Relaxed surfaces of BaIn2O4 (Pna21)

Miller indices refer to the conventional cell with roughly a = 11.6 Å, b = 8.8 Å, c = 10.2 Å. A slab's termination, or an adsorbate's site, needn't be the most stable one. Unless it was free, the lattice is the bulk crystal's, which may come from another functional.

A (110) slab (16 Ba, 32 In and 64 O atoms), relaxed in r2SCAN with the first 38 atoms held:
112
Lattice="9.9998 0 0 0 14.4644 0 0 0 29.2942" pbc="T T F"
Ba 0.225 8.854 12.088
O 2.985 8.991 12.424
O 3.657 5.003 12.658
Ba 0.225 1.028 12.891
O 2.985 1.39 12.924
O 6.817 4.629 12.927
In 6.732 6.681 12.881
O 0.13 3.899 12.955
In 3.23 7.023 13.084
O 8.657 13.155 13.338
O 8.53 7.448 13.478
In 6.815 14.044 13.647
Ba 4.931 10.545 13.73
O 5.157 7.57 13.801
O 1.817 13.007 13.774
Ba 4.931 3.094 14.026
In 3.378 14.255 14.174
O 7.043 1.431 14.477
O 5.13 13.195 14.48
O 2.044 7.058 14.817
O 0.13 9.758 14.814
In 8.377 8.697 15.12
Ba 9.931 5.394 15.268
O 0.158 0.918 15.494
O 6.817 9.945 15.52
In 1.815 8.909 15.648
Ba 9.931 12.407 15.564
O 3.53 1.04 15.816
O 3.657 9.797 15.956
In 8.23 1.465 16.21
O 5.13 4.589 16.339
In 1.732 1.808 16.413
O 1.817 3.859 16.367
O 7.985 7.098 16.371
Ba 5.225 7.46 16.403
O 8.657 3.485 16.636
O 7.985 13.961 16.87
Ba 5.225 14.099 17.207
O 0.491 0.919 8.16
Ba 0.785 3.694 8.435
O 0.142 6.245 8.47
O 2.344 12.113 8.553
O 6.917 0.598 8.698
Ba 0.229 10.755 8.66
In 1.959 14.059 8.777
O 2.984 5.261 9.036
In 8.86 0.298 9.217
O 3.818 0.409 9.292
In 1.882 6.895 9.398
Ba 5.191 12.633 9.361
O 1.897 8.932 9.478
O 5.173 9.874 9.487
O 8.592 12.723 9.522
In 8.54 6.622 9.673
O 8.673 8.692 9.695
O 8.2 4.635 9.982
Ba 5.127 4.834 10.234
In 6.805 9.181 10.452
In 3.402 9.826 10.538
In 6.363 1.15 10.565
O 1.711 2.939 10.581
O 6.631 7.087 10.794
O 1.394 14.307 10.831
In 3.134 1.474 10.903
O 8.359 1.752 11.07
O 5.02 2.503 11.194
O 0.262 11.255 11.296
O 3.671 11.703 11.384
O 1.48 6.531 11.491
In 8.323 12.195 11.523
O 6.428 13.77 11.583
In 8.365 3.744 11.838
In 1.82 12.488 11.768
In 1.79 4.506 11.879
O 7.169 10.513 11.96
O 2.169 12.439 17.334
In 6.79 3.982 17.415
In 3.365 4.744 17.456
In 6.82 10.465 17.527
O 1.429 9.182 17.711
O 6.48 1.957 17.804
In 3.323 10.758 17.771
O 8.671 11.25 17.911
O 5.262 11.697 17.998
O 0.02 5.986 18.1
O 3.359 6.736 18.224
In 8.133 7.015 18.392
O 1.631 1.401 18.501
O 6.394 8.646 18.463
O 6.71 5.55 18.714
In 1.363 7.338 18.729
In 8.402 13.126 18.756
In 1.805 13.772 18.842
Ba 0.127 3.654 19.06
O 3.201 3.853 19.312
In 3.541 1.866 19.621
O 3.673 14.26 19.599
O 3.592 10.23 19.772
O 0.173 13.079 19.807
O 6.897 14.02 19.817
In 6.881 1.593 19.896
Ba 0.191 10.32 19.933
O 8.818 8.079 20.003
In 3.86 8.19 20.078
O 7.984 3.227 20.259
In 6.959 8.893 20.518
O 1.917 7.89 20.597
Ba 5.228 12.198 20.634
O 7.344 10.839 20.741
O 5.142 2.243 20.824
Ba 5.785 4.794 20.86
O 5.491 7.569 21.134

A (010) slab (16 Ba, 32 In and 64 O atoms), relaxed in r2SCAN with the first 64 atoms held:
112
Lattice="9.9998 0 0 0 11.632 0 0 0 33.9938" pbc="T T F"
Ba 5.225 3.63 12.199
O 1.537 5.789 12.236
O 7.985 3.32 12.388
Ba 9.931 1.294 12.514
Ba 4.931 10.338 12.883
O 2.985 8.312 13.009
O 6.537 5.843 13.16
Ba 0.225 8.002 13.198
O 5.13 1.283 13.854
In 8.23 4.51 14.088
In 1.732 4.906 14.128
O 3.53 3.935 14.153
O 7.043 9.268 14.234
O 1.817 0.712 14.31
O 0.158 3.644 14.339
O 8.657 0.572 14.749
In 3.378 1.954 14.73
In 6.815 7.286 14.666
O 8.657 6.388 14.946
In 6.815 1.47 15.029
In 3.378 7.77 14.965
O 1.817 6.528 15.385
O 0.158 9.46 15.356
O 7.043 3.452 15.462
O 3.53 9.751 15.543
In 8.23 10.326 15.607
In 1.732 10.722 15.567
O 5.13 7.099 15.841
O 6.537 0.027 16.535
Ba 0.225 2.186 16.497
O 2.985 2.496 16.686
Ba 4.931 4.522 16.812
Ba 9.931 7.11 17.181
O 7.985 9.136 17.307
Ba 5.225 9.446 17.496
O 1.537 11.605 17.459
O 0.13 4.533 18.152
In 6.732 0.909 18.427
In 3.23 1.306 18.387
O 8.53 1.881 18.451
O 2.044 8.18 18.532
O 5.157 2.172 18.638
O 6.817 5.104 18.609
In 8.377 3.862 19.029
O 3.657 5.244 19.048
In 1.815 10.162 18.965
O 3.657 11.06 19.245
In 1.815 4.346 19.328
In 8.377 9.678 19.263
O 5.157 7.988 19.655
O 6.817 10.92 19.684
O 2.044 2.364 19.76
O 8.53 7.697 19.841
In 6.732 6.725 19.865
In 3.23 7.122 19.906
O 0.13 10.349 20.14
Ba 5.225 3.63 20.796
O 1.537 5.789 20.834
O 7.985 3.32 20.985
Ba 9.931 1.294 21.111
Ba 4.931 10.338 21.48
O 2.985 8.312 21.606
O 6.537 5.843 21.757
Ba 0.225 8.002 21.795
Ba 0.569 2.034 8.312
O 1.953 0.178 8.77
Ba 9.658 7.161 9.029
O 9.531 9.762 9.01
O 0.346 4.515 9.475
O 8.451 2.114 9.61
O 7.398 5.491 9.854
O 5.001 2.015 10.017
O 1.809 8.033 10.009
In 6.776 1.144 10.092
In 1.448 10.107 10.059
In 3.254 0.945 10.198
In 8.593 4.031 10.525
In 2.037 4.497 10.715
O 3.886 5.359 10.69
O 1.907 2.434 10.792
In 8.448 9.866 10.764
O 5.232 8.186 11.119
O 3.159 10.815 11.129
In 3.334 7.34 11.227
O 8.441 7.861 11.229
O 6.921 11.146 11.185
In 6.65 6.797 11.252
O 0.151 10.476 11.752
O 5.151 1.156 22.242
In 1.65 4.835 22.742
O 1.921 0.486 22.809
O 3.441 3.771 22.765
In 8.333 4.292 22.767
O 8.159 0.817 22.865
O 0.232 3.446 22.875
In 3.449 1.766 23.23
O 6.907 9.197 23.202
O 8.886 6.273 23.303
In 7.037 7.135 23.279
In 3.593 7.601 23.469
In 8.254 10.687 23.796
In 6.448 1.525 23.935
In 1.777 10.488 23.902
O 6.809 3.599 23.985
O 0.001 9.617 23.977
O 2.399 6.141 24.14
O 3.451 9.518 24.384
O 5.346 7.117 24.519
O 4.531 1.87 24.984
Ba 4.658 4.471 24.965
O 6.953 11.454 25.224
Ba 5.569 9.598 25.681
